Relaxed structures from a DFT study of interstitial Fe next to interstitial H in Si (Fd-3m)

They can include metastable forms, forms that only their symmetry keeps from distorting, and reference structures, such as a clean host or a free molecule. Many lattices were held, and may come from another functional. Learned potentials proposed many of the starting structures, and made any amorphous part.

A supercell with the defect (1 Fe, 1 H and 216 Si atoms, charge +2, net moment 3 μB), relaxed in r2SCAN:
218
Lattice="16.3327 0 0 0 0 16.3327 0 -16.3327 0" pbc="T T T"
Si 0.68 -15.651 0.684
Si 6.123 -15.651 0.682
Si 11.563 -15.654 0.689
Si 3.403 -12.929 0.68
Si 8.842 -12.931 0.684
Si 14.287 -12.926 0.688
Si 0.682 -10.201 0.688
Si 6.125 -10.209 0.68
Si 11.565 -10.207 0.684
Si 3.405 -7.489 0.679
Si 8.846 -7.487 0.681
Si 14.29 -7.485 0.681
Si 0.68 -4.77 0.687
Si 6.128 -4.767 0.678
Si 11.567 -4.766 0.683
Si 3.405 -2.044 0.682
Si 8.844 -2.045 0.684
Si 14.287 -2.044 0.686
Si 4.764 -14.288 2.04
Si 10.205 -14.289 2.045
Si 15.652 -14.288 2.041
Si 2.043 -11.569 2.04
Si 7.485 -11.566 2.041
Si 12.926 -11.566 2.045
Si 4.767 -8.847 2.04
Si 10.207 -8.845 2.042
Si 15.651 -8.845 2.042
Si 2.046 -6.131 2.04
Si 7.489 -6.126 2.041
Si 12.93 -6.125 2.04
Si 4.771 -3.406 2.037
Si 10.209 -3.403 2.042
Si 15.653 -3.403 2.041
Si 2.045 -0.68 2.038
Si 7.49 -0.679 2.037
Si 12.928 -0.681 2.044
Si 3.404 -15.653 3.398
Si 8.845 -15.651 3.403
Si 14.289 -15.649 3.399
Si 0.68 -12.928 3.4
Si 6.126 -12.931 3.4
Si 11.566 -12.928 3.405
Si 3.406 -10.211 3.399
Si 8.846 -10.207 3.401
Si 14.288 -10.204 3.402
Si 0.686 -7.494 3.398
Si 6.128 -7.488 3.4
Si 11.569 -7.484 3.401
Si 3.412 -4.772 3.393
Si 8.851 -4.766 3.401
Si 14.293 -4.768 3.399
Si 0.686 -2.043 3.396
Si 6.138 -2.047 3.391
Si 11.568 -2.042 3.402
Si 15.653 -6.139 4.749
Si 2.051 -3.409 4.746
Si 4.788 -0.675 4.738
Si 15.656 -0.677 4.749
Si 2.044 -14.287 4.757
Si 7.486 -14.288 4.762
Si 12.933 -14.29 4.762
Si 4.769 -11.567 4.759
Si 10.206 -11.566 4.762
Si 15.654 -11.564 4.757
Si 2.049 -8.85 4.759
Si 7.489 -8.847 4.761
Si 12.93 -8.842 4.761
Si 4.771 -6.128 4.759
Si 10.21 -6.125 4.762
Si 7.493 -3.404 4.759
Si 12.926 -3.412 4.755
Si 10.205 -0.683 4.761
Si 0.683 -15.657 6.116
Si 6.13 -15.654 6.122
Si 11.563 -15.645 6.119
Si 3.412 -12.938 6.116
Si 8.846 -12.929 6.122
Si 14.281 -12.912 6.119
Si 0.676 -10.203 6.118
Si 6.129 -10.211 6.121
Si 11.561 -10.197 6.116
Si 3.413 -7.495 6.117
Si 8.849 -7.487 6.122
Si 14.291 -7.485 6.123
Si 0.702 -4.795 6.094
Si 6.137 -4.772 6.118
Si 11.569 -4.766 6.126
Si 3.449 -2.062 6.079
Si 8.848 -2.043 6.123
Si 14.304 -2.049 6.098
Si 15.631 -3.461 7.435
Si 2.112 -0.667 7.415
Si 4.77 -14.29 7.483
Si 10.204 -14.289 7.487
Si 15.643 -14.288 7.465
Si 2.066 -11.553 7.461
Si 7.487 -11.569 7.483
Si 12.921 -11.553 7.475
Si 4.771 -8.851 7.481
Si 10.206 -8.844 7.485
Si 15.654 -8.843 7.483
Si 2.051 -6.141 7.479
Si 7.49 -6.13 7.484
Si 12.928 -6.127 7.486
Si 4.783 -3.41 7.478
Si 10.199 -3.412 7.482
Si 7.49 -0.681 7.482
Si 12.89 -0.743 7.45
Si 0.906 -2.256 8.623
Si 3.413 -15.661 8.845
Si 8.842 -15.649 8.847
Si 14.156 -15.599 8.761
Si 0.69 -12.89 8.836
Si 6.126 -12.93 8.847
Si 11.541 -12.889 8.832
Si 8.839 -10.201 8.843
Si 14.275 -10.196 8.834
Si 0.684 -7.49 8.845
Si 6.132 -7.494 8.843
Si 11.565 -7.484 8.848
Si 3.436 -4.796 8.828
Si 8.844 -4.769 8.849
Si 6.133 -2.045 8.842
Si 3.409 -10.204 8.852
Si 14.292 -4.777 8.858
Si 11.544 -2.055 8.859
H 0.05 -1.22 9.48
Si 2.061 -14.292 10.214
Si 7.484 -14.289 10.207
Si 12.863 -14.257 10.205
Fe 15.624 -14.348 10.236
Si 4.768 -11.567 10.206
Si 10.188 -11.554 10.212
Si 15.646 -11.525 10.211
Si 2.044 -8.845 10.206
Si 7.486 -8.847 10.209
Si 12.926 -8.842 10.21
Si 4.781 -6.141 10.21
Si 10.207 -6.124 10.209
Si 15.654 -6.137 10.209
Si 2.094 -3.462 10.23
Si 7.488 -3.405 10.209
Si 12.921 -3.407 10.2
Si 4.779 -0.681 10.205
Si 10.196 -0.676 10.211
Si 15.402 -0.42 10.457
Si 6.128 -15.651 11.571
Si 11.549 -15.651 11.583
Si 3.406 -12.916 11.577
Si 8.837 -12.926 11.571
Si 14.265 -12.887 11.594
Si 0.691 -10.199 11.583
Si 6.124 -10.206 11.571
Si 11.558 -10.2 11.566
Si 3.403 -7.487 11.569
Si 8.847 -7.487 11.57
Si 14.288 -7.488 11.573
Si 0.673 -4.778 11.572
Si 6.132 -4.77 11.569
Si 11.567 -4.767 11.576
Si 3.431 -2.053 11.559
Si 14.226 -2.062 11.634
Si 8.843 -2.043 11.574
Si 0.765 -15.601 11.703
Si 4.764 -14.292 12.927
Si 10.191 -14.284 12.937
Si 2.048 -11.558 12.937
Si 7.48 -11.567 12.933
Si 4.765 -8.845 12.93
Si 10.204 -8.845 12.936
Si 15.65 -8.843 12.933
Si 2.044 -6.129 12.934
Si 7.489 -6.129 12.933
Si 12.928 -6.128 12.933
Si 4.775 -3.415 12.936
Si 10.204 -3.403 12.932
Si 15.661 -3.408 12.94
Si 7.484 -0.681 12.932
Si 15.652 -14.26 12.996
Si 12.897 -11.547 12.962
Si 2.076 -0.746 12.97
Si 12.889 -0.666 12.97
Si 8.838 -15.653 14.297
Si 14.276 -15.653 14.311
Si 3.408 -15.648 14.297
Si 0.692 -12.891 14.32
Si 6.12 -12.929 14.293
Si 11.554 -12.937 14.306
Si 3.408 -10.201 14.296
Si 8.842 -10.208 14.293
Si 14.293 -10.2 14.301
Si 0.679 -7.486 14.295
Si 6.126 -7.487 14.291
Si 11.565 -7.485 14.295
Si 3.404 -4.769 14.294
Si 8.846 -4.767 14.293
Si 14.284 -4.766 14.294
Si 0.67 -2.057 14.319
Si 6.127 -2.044 14.293
Si 11.545 -2.049 14.316
Si 2.039 -14.291 15.656
Si 7.481 -14.289 15.654
Si 12.922 -14.286 15.667
Si 4.763 -11.568 15.653
Si 10.2 -11.564 15.659
Si 15.645 -11.554 15.671
Si 2.041 -8.845 15.654
Si 7.484 -8.846 15.653
Si 12.924 -8.843 15.656
Si 4.767 -6.128 15.652
Si 10.206 -6.124 15.655
Si 15.652 -6.124 15.654
Si 2.048 -3.415 15.663
Si 7.488 -3.405 15.652
Si 12.928 -3.403 15.658
Si 4.767 -0.685 15.655
Si 10.196 -0.675 15.663
Si 15.648 -0.678 15.663

A supercell with the defect (1 Fe, 1 H and 64 Si atoms, charge +2, net moment 3 μB), relaxed in r2SCAN:
66
Lattice="10.8884 0 0 0 0 10.8885 0 -10.8885 0" pbc="T T T"
Si 6.109 -10.207 0.693
Si 3.397 -7.477 0.687
Si 8.819 -7.456 0.706
Si 0.678 -4.769 0.694
Si 6.123 -4.772 0.687
Si 3.424 -2.054 0.672
Si 8.791 -2.074 0.738
Si 0.761 -10.161 0.816
Si 4.751 -8.844 2.043
Si 2.048 -6.117 2.044
Si 4.773 -3.409 2.046
Si 10.214 -8.819 2.105
Si 7.458 -6.124 2.072
Si 10.214 -3.409 2.054
Si 2.071 -0.749 2.076
Si 7.461 -0.663 2.065
Si 3.398 -10.209 3.403
Si 8.832 -10.208 3.417
Si 0.691 -7.453 3.42
Si 6.109 -7.502 3.419
Si 3.408 -4.767 3.4
Si 8.843 -4.77 3.406
Si 0.667 -2.057 3.426
Si 6.119 -2.048 3.408
Si 4.779 -0.67 4.749
Si 2.039 -8.844 4.758
Si 7.485 -8.845 4.777
Si 4.764 -6.121 4.763
Si 10.204 -6.122 4.766
Si 2.052 -3.411 4.758
Si 7.482 -3.406 4.754
Si 10.207 -0.672 4.762
Si 0.681 -10.209 6.119
Si 6.125 -10.21 6.13
Si 3.416 -7.505 6.112
Si 8.839 -7.475 6.13
Si 0.691 -4.783 6.108
Si 6.126 -4.765 6.118
Si 3.441 -2.059 6.088
Si 8.857 -2.052 6.103
Si 10.186 -3.448 7.446
Si 2.115 -0.654 7.412
Si 4.77 -8.845 7.488
Si 10.202 -8.848 7.47
Si 2.072 -6.123 7.458
Si 7.482 -6.114 7.478
Si 4.771 -3.41 7.478
Si 7.454 -0.749 7.458
Si 0.903 -2.235 8.623
Si 3.408 -10.211 8.846
Si 8.713 -10.159 8.768
Si 0.692 -7.451 8.834
Si 6.106 -7.452 8.834
Si 3.422 -4.782 8.839
Si 8.832 -4.767 8.849
Si 6.103 -2.056 8.862
H 0.083 -1.153 9.445
Fe 10.194 -8.894 10.223
Si 2.056 -8.85 10.212
Si 7.421 -8.818 10.2
Si 4.763 -6.123 10.213
Si 10.203 -6.095 10.211
Si 2.08 -3.448 10.229
Si 7.474 -3.408 10.204
Si 4.764 -0.673 10.209
Si 9.967 -0.435 10.451

A supercell with the defect (1 Fe, 1 H and 64 Si atoms, charge +2, net moment 3 μB), relaxed in HSE06:
66
Lattice="10.8884 0 0 0 0 10.8885 0 -10.8885 0" pbc="T T T"
Si 6.109 -10.209 0.695
Si 3.397 -7.481 0.689
Si 8.811 -7.444 0.713
Si 0.68 -4.767 0.698
Si 6.118 -4.77 0.686
Si 3.425 -2.051 0.675
Si 8.788 -2.088 0.742
Si 0.759 -10.178 0.819
Si 4.752 -8.846 2.045
Si 2.049 -6.119 2.044
Si 4.771 -3.407 2.045
Si 10.21 -8.819 2.105
Si 7.451 -6.114 2.078
Si 10.215 -3.412 2.06
Si 2.076 -0.749 2.083
Si 7.464 -0.666 2.063
Si 3.399 -10.211 3.407
Si 8.831 -10.209 3.417
Si 0.691 -7.456 3.421
Si 6.108 -7.503 3.42
Si 3.407 -4.768 3.401
Si 8.842 -4.771 3.412
Si 0.667 -2.057 3.429
Si 6.12 -2.049 3.408
Si 4.779 -0.671 4.748
Si 2.04 -8.844 4.758
Si 7.483 -8.846 4.776
Si 4.765 -6.121 4.763
Si 10.204 -6.126 4.767
Si 2.052 -3.411 4.758
Si 7.483 -3.406 4.757
Si 10.207 -0.671 4.762
Si 0.681 -10.209 6.118
Si 6.12 -10.211 6.128
Si 3.417 -7.504 6.111
Si 8.837 -7.479 6.13
Si 0.688 -4.782 6.105
Si 6.126 -4.766 6.121
Si 3.442 -2.06 6.087
Si 8.854 -2.049 6.102
Si 2.08 -6.113 7.45
Si 10.183 -3.447 7.444
Si 2.117 -0.654 7.41
Si 4.769 -8.845 7.487
Si 10.203 -8.848 7.468
Si 7.483 -6.117 7.479
Si 4.771 -3.41 7.479
Si 7.445 -0.747 7.451
Si 0.906 -2.239 8.621
Si 3.409 -10.211 8.846
Si 8.707 -10.176 8.768
Si 6.104 -7.455 8.834
Si 0.703 -7.438 8.823
Si 3.423 -4.78 8.841
Si 8.83 -4.765 8.848
Si 6.102 -2.055 8.862
H 0.098 -1.133 9.426
Fe 10.196 -8.87 10.215
Si 2.058 -8.849 10.212
Si 7.418 -8.818 10.204
Si 4.761 -6.126 10.213
Si 10.205 -6.083 10.209
Si 2.082 -3.446 10.234
Si 7.47 -3.41 10.203
Si 4.764 -0.672 10.209
Si 9.97 -0.461 10.446

A supercell with the defect (1 Fe, 1 H and 64 Si atoms, charge +2, net moment 3 μB), relaxed in PBEsol:
66
Lattice="10.8884 0 0 0 0 10.8885 0 -10.8885 0" pbc="T T T"
Si 6.118 -10.207 0.69
Si 3.393 -7.482 0.682
Si 8.819 -7.464 0.706
Si 0.677 -4.781 0.698
Si 6.125 -4.776 0.689
Si 3.427 -2.057 0.671
Si 8.804 -2.08 0.726
Si 0.758 -10.153 0.814
Si 4.753 -8.849 2.039
Si 2.053 -6.123 2.045
Si 4.776 -3.411 2.049
Si 10.215 -8.818 2.095
Si 7.459 -6.136 2.072
Si 10.216 -3.416 2.056
Si 2.069 -0.756 2.073
Si 7.47 -0.67 2.055
Si 3.391 -10.204 3.4
Si 8.833 -10.207 3.409
Si 6.105 -7.506 3.423
Si 0.687 -7.449 3.42
Si 3.407 -4.767 3.4
Si 8.839 -4.773 3.406
Si 0.663 -2.055 3.429
Si 6.122 -2.042 3.404
Si 4.782 -0.666 4.746
Si 2.032 -8.844 4.758
Si 7.487 -8.849 4.776
Si 4.761 -6.122 4.767
Si 10.202 -6.121 4.769
Si 2.052 -3.412 4.758
Si 7.478 -3.408 4.752
Si 10.205 -0.667 4.763
Si 0.681 -10.211 6.127
Si 6.129 -10.207 6.138
Si 3.414 -7.508 6.114
Si 8.846 -7.483 6.134
Si 0.691 -4.78 6.113
Si 6.127 -4.767 6.119
Si 3.45 -2.062 6.081
Si 8.858 -2.056 6.101
Si 2.125 -0.659 7.404
Si 10.207 -8.852 7.487
Si 4.769 -8.847 7.495
Si 2.067 -6.129 7.463
Si 7.484 -6.121 7.473
Si 10.18 -3.452 7.454
Si 4.772 -3.413 7.478
Si 7.458 -0.756 7.462
Si 0.9 -2.23 8.626
Si 3.399 -10.209 8.848
Si 8.714 -10.151 8.771
Si 0.684 -7.452 8.842
Si 6.105 -7.447 8.836
Si 3.414 -4.778 8.839
Si 8.829 -4.78 8.852
Si 6.1 -2.055 8.866
H 0.116 -1.062 9.398
Si 2.038 -8.851 10.211
Fe 10.192 -8.887 10.225
Si 7.429 -8.815 10.198
Si 4.758 -6.12 10.214
Si 10.197 -6.112 10.219
Si 2.071 -3.45 10.235
Si 7.473 -3.415 10.203
Si 4.762 -0.668 10.21
Si 9.963 -0.412 10.455

A supercell with the defect (1 Fe, 1 H and 64 Si atoms, charge +2, net moment 3 μB), relaxed in RPBE:
66
Lattice="10.8884 0 0 0 0 10.8885 0 -10.8885 0" pbc="T T T"
Si 6.113 -10.205 0.692
Si 3.394 -7.479 0.684
Si 8.816 -7.453 0.709
Si 0.677 -4.774 0.694
Si 6.123 -4.772 0.687
Si 3.426 -2.055 0.669
Si 8.791 -2.078 0.739
Si 0.762 -10.16 0.817
Si 4.751 -8.845 2.041
Si 2.05 -6.118 2.044
Si 4.774 -3.409 2.046
Si 10.212 -8.818 2.098
Si 7.456 -6.126 2.075
Si 10.215 -3.413 2.055
Si 2.073 -0.756 2.076
Si 7.462 -0.664 2.063
Si 3.395 -10.206 3.401
Si 8.832 -10.205 3.413
Si 0.69 -7.452 3.417
Si 6.107 -7.504 3.422
Si 3.408 -4.766 3.399
Si 8.842 -4.771 3.407
Si 0.665 -2.055 3.428
Si 6.119 -2.045 3.407
Si 4.779 -0.67 4.749
Si 2.036 -8.843 4.756
Si 7.486 -8.846 4.777
Si 4.763 -6.12 4.764
Si 10.204 -6.124 4.766
Si 2.052 -3.411 4.758
Si 7.482 -3.406 4.753
Si 10.206 -0.668 4.762
Si 0.68 -10.207 6.121
Si 6.127 -10.208 6.133
Si 3.417 -7.506 6.111
Si 8.842 -7.478 6.133
Si 0.691 -4.782 6.107
Si 6.127 -4.763 6.118
Si 3.442 -2.06 6.087
Si 8.859 -2.052 6.101
Si 10.185 -3.451 7.447
Si 2.117 -0.652 7.409
Si 4.77 -8.845 7.49
Si 10.205 -8.849 7.478
Si 2.074 -6.122 7.455
Si 7.482 -6.115 7.476
Si 4.772 -3.41 7.478
Si 7.454 -0.755 7.457
Si 0.907 -2.237 8.62
Si 3.405 -10.207 8.846
Si 8.712 -10.158 8.767
Si 6.108 -7.45 8.835
Si 0.695 -7.446 8.831
Si 3.423 -4.782 8.839
Si 8.832 -4.771 8.849
Si 6.102 -2.055 8.865
H 0.08 -1.15 9.446
Si 2.048 -8.85 10.21
Fe 10.195 -8.888 10.222
Si 7.427 -8.816 10.201
Si 4.762 -6.125 10.214
Si 10.201 -6.103 10.212
Si 2.079 -3.452 10.231
Si 7.474 -3.412 10.204
Si 4.763 -0.669 10.208
Si 9.957 -0.425 10.461
